Relaxed point defects in Ba3RhC3N3 (P63/m)

Each is one defect in a periodic cell, named by the atoms that it adds and removes. Nearby atoms may have rearranged, and its site needn't be the most stable one. Unless it was free, the lattice is the bulk crystal's, which may come from another functional.

Rh in place of one N atom (Ba18C18N17Rh7, charge -2, atomic moments summing to 1 μB), relaxed in r2SCAN+rVV10:
60
Lattice="9.2246 0 -5.7884 -4.6123 7.9887 -5.7884 4.6123 7.9887 5.7884" pbc="T T T"
N 3.313 5.481 -7.303
N 7.358 8.251 -7.336
N 3.102 10.185 -7.257
Ba 6.59 5.63 -7.161
Ba 1.486 7.451 -7.237
C 1.889 10.399 -7.237
Ba 5.736 10.949 -7.249
Ba 3.367 4.922 -4.365
Rh -0.101 5.236 -4.36
N -3.151 5.902 -4.352
C 0.996 6.785 -4.358
N 1.669 7.812 -4.356
Ba -1.463 8.529 -4.374
Ba 7.987 8.652 -4.361
Ba 2.76 10.291 -4.375
N 6.053 10.62 -4.365
C 5.429 11.68 -4.357
Ba 8.093 13.036 -4.368
Rh 4.558 13.364 -4.351
N 10.364 2.398 -4.339
Ba 7.163 2.569 -4.347
C 9.907 3.551 -4.337
Rh 9.231 5.315 -4.336
C -1.965 5.582 -4.334
C 7.341 5.683 -4.34
Rh 5.754 6.633 -4.331
C 5.725 14.86 -4.349
N 2.594 0.239 -1.453
Ba 6.596 5.589 -1.516
Ba 10.688 7.448 -1.46
Ba 1.49 7.462 -1.483
C -1.084 9.194 -1.514
N 12.353 10.08 -1.455
N 3.131 10.162 -1.476
C 1.927 10.42 -1.5
C 11.159 10.378 -1.451
Rh 0.053 10.716 -1.502
Rh 9.284 10.659 -1.454
Ba 5.755 10.915 -1.476
C 8.46 12.362 -1.495
C -0.702 12.45 -1.464
Ba 2.079 13.522 -1.472
N -1.132 13.606 -1.458
C 3.429 1.145 -1.449
Rh 4.611 2.622 -1.443
Ba 1.086 2.991 -1.439
C 3.82 4.343 -1.435
N 3.287 5.448 -1.418
N 7.346 8.217 -1.361
C 8.136 9.152 -1.417
Ba 3.497 4.993 1.444
C 7.278 5.624 1.416
N 6.088 5.925 1.438
C 1.135 6.823 1.42
N 1.957 7.754 1.406
N 11.15 7.796 1.439
N 5.665 10.309 1.437
Ba 2.547 10.398 1.432
C 5.262 11.476 1.428
Ba 7.756 8.546 1.46

Rh in place of one N atom (Ba18C18N17Rh7, charge -1, atomic moments summing to 0.4 μB), relaxed in r2SCAN+rVV10:
60
Lattice="9.2246 0 -5.7884 -4.6123 7.9887 -5.7884 4.6123 7.9887 5.7884" pbc="T T T"
N 3.334 5.494 -7.288
N 7.349 8.25 -7.329
N 3.105 10.199 -7.262
Ba 6.595 5.615 -7.202
Ba 1.475 7.449 -7.241
C 1.891 10.401 -7.234
Ba 5.739 10.968 -7.233
Ba 3.366 4.873 -4.367
Rh -0.101 5.255 -4.366
N -3.157 5.902 -4.356
C 1.02 6.782 -4.364
N 1.743 7.775 -4.358
Ba -1.457 8.535 -4.375
Ba 7.904 8.664 -4.357
Ba 2.767 10.29 -4.369
N 6.018 10.619 -4.362
C 5.413 11.69 -4.351
Ba 8.084 13.04 -4.365
N 10.352 2.429 -4.343
Ba 7.13 2.544 -4.35
C 9.954 3.593 -4.342
Rh 9.193 5.343 -4.342
C -1.968 5.6 -4.344
C 7.362 5.673 -4.343
Rh 5.761 6.554 -4.327
Rh 4.552 13.376 -4.347
C 5.725 14.866 -4.346
N 2.586 0.254 -1.451
Ba 1.081 2.999 -1.459
Ba 6.62 5.565 -1.476
Ba 1.468 7.45 -1.492
C -1.092 9.192 -1.511
N 3.129 10.131 -1.475
N 12.348 10.089 -1.451
C 1.928 10.402 -1.497
C 11.152 10.378 -1.455
Rh 0.054 10.703 -1.494
Rh 9.278 10.659 -1.468
Ba 5.743 10.927 -1.477
C -0.706 12.437 -1.456
C 8.465 12.369 -1.495
Ba 2.066 13.535 -1.47
N -1.156 13.584 -1.457
C 3.425 1.155 -1.447
Rh 4.614 2.628 -1.44
C 3.831 4.353 -1.44
N 3.308 5.463 -1.426
Ba 10.677 7.445 -1.446
N 7.35 8.209 -1.373
C 8.13 9.153 -1.422
Ba 3.543 4.948 1.445
C 7.276 5.638 1.429
N 6.086 5.944 1.442
C 1.198 6.793 1.422
N 1.985 7.735 1.412
N 11.156 7.795 1.439
N 5.685 10.345 1.434
Ba 2.521 10.427 1.428
C 5.244 11.496 1.423
Ba 7.753 8.552 1.459

Rh in place of one N atom (Ba18C18N17Rh7, charge -3, atomic moments summing to 0.6 μB), relaxed in r2SCAN+rVV10:
60
Lattice="9.2246 0 -5.7884 -4.6123 7.9887 -5.7884 4.6123 7.9887 5.7884" pbc="T T T"
N 3.26 5.415 -7.309
N 7.472 8.195 -7.345
N 3.06 10.335 -7.256
Ba 6.523 5.656 -7.165
Ba 1.609 7.527 -7.219
Ba 5.729 10.794 -7.227
Ba 3.36 4.969 -4.374
Rh -0.087 5.23 -4.358
Rh 5.763 6.62 -4.377
C 0.995 6.796 -4.36
Ba -1.494 8.495 -4.384
Ba 7.96 8.636 -4.363
Ba 2.82 10.267 -4.382
N 6.088 10.644 -4.351
C 5.449 11.698 -4.358
Ba 8.079 13.09 -4.369
Rh 4.547 13.366 -4.352
Ba 7.191 2.58 -4.342
C 9.926 3.562 -4.316
Rh 9.241 5.324 -4.338
C -1.95 5.551 -4.336
C 7.342 5.65 -4.332
N 1.67 7.823 -4.344
C 5.694 14.879 -4.327
N 2.523 0.246 -1.456
Ba 6.592 5.573 -1.525
Ba 10.697 7.431 -1.457
Ba 1.494 7.481 -1.482
C -1.022 9.179 -1.528
N 12.357 10.043 -1.459
N 3.137 10.197 -1.475
C 1.93 10.445 -1.51
Rh 0.06 10.739 -1.501
Ba 5.764 10.894 -1.478
C 8.432 12.308 -1.5
C -0.699 12.473 -1.459
Ba 2.089 13.523 -1.479
N -1.073 13.65 -1.454
C 3.39 1.123 -1.446
C 6.447 2.476 -1.444
Rh 4.551 2.622 -1.441
Ba 1.069 2.995 -1.433
C 3.791 4.352 -1.443
N 3.3 5.477 -1.426
N 7.335 8.193 -1.36
C 8.135 9.12 -1.418
C 11.167 10.359 -1.446
Rh 9.292 10.621 -1.449
Ba 3.491 4.984 1.446
C 7.268 5.619 1.41
N 6.08 5.929 1.432
C 1.14 6.833 1.419
N 1.961 7.767 1.404
N 5.644 10.292 1.437
Ba 2.552 10.41 1.434
C 5.278 11.471 1.427
N 1.464 13.815 1.42
N 1.172 2.413 1.459
N 11.088 7.841 1.455
Ba 7.752 8.539 1.468
